Relaxed point defects in Mg2Ag6Al (P42/mnm)

Each is one defect in a periodic cell, named by the atoms that it adds and removes. Nearby atoms may have rearranged, and its site needn't be the most stable one. Unless it was free, the lattice is the bulk crystal's, which may come from another functional.

One Mg vacancy (Ag36Al6Mg11), relaxed in r2SCAN:
53
Lattice="0 -8.4124 -4.3527 -8.4124 0 -4.3527 0 0 -13.0582" pbc="T T T"
Ag -7.342 -7.342 -19.556
Ag -2.857 -8.177 -17.417
Mg -5.819 -5.819 -17.4
Ag -8.177 -2.857 -17.417
Ag -1.312 -4.029 -15.252
Ag -4.029 -1.312 -15.252
Ag -7.324 -7.324 -15.227
Ag -4.45 -6.962 -15.224
Mg -1.671 -6.788 -15.249
Ag -6.962 -4.45 -15.224
Al -4.156 -4.156 -15.245
Mg -6.788 -1.671 -15.249
Mg -5.857 -5.857 -13.053
Ag -0.205 -5.681 -13.059
Ag -3.071 -5.297 -13.073
Ag -5.297 -3.071 -13.073
Mg -2.536 -2.536 -13.092
Ag -5.681 -0.205 -13.059
Ag -2.843 -8.17 -13.048
Ag -8.17 -2.843 -13.048
Al -0.053 -0.053 -13.048
Ag -7.352 -7.352 -10.896
Mg -1.72 -6.776 -10.868
Al -4.144 -4.144 -10.89
Ag -1.391 -4.009 -10.883
Mg -6.776 -1.72 -10.868
Ag -4.009 -1.391 -10.883
Ag -1.148 -1.148 -10.863
Ag -4.542 -6.854 -10.783
Ag -6.854 -4.542 -10.783
Ag -2.827 -8.155 -8.683
Ag -0.24 -5.665 -8.686
Ag -3.178 -5.301 -8.69
Ag -5.301 -3.178 -8.69
Ag -8.155 -2.827 -8.683
Mg -2.552 -2.552 -8.664
Ag -5.665 -0.24 -8.686
Al -0.052 -0.052 -8.688
Ag -4.535 -6.843 -6.612
Ag -6.843 -4.535 -6.612
Mg -1.707 -6.769 -6.504
Al -4.115 -4.115 -6.49
Ag -1.301 -4.018 -6.481
Mg -6.769 -1.707 -6.504
Ag -4.018 -1.301 -6.481
Ag -1.137 -1.137 -6.525
Al -0.039 -0.039 -4.357
Ag -0.06 -5.713 -4.344
Ag -3.022 -5.304 -4.336
Ag -5.304 -3.022 -4.336
Mg -2.53 -2.53 -4.335
Ag -5.713 -0.06 -4.344
Ag -1.135 -1.135 -2.174
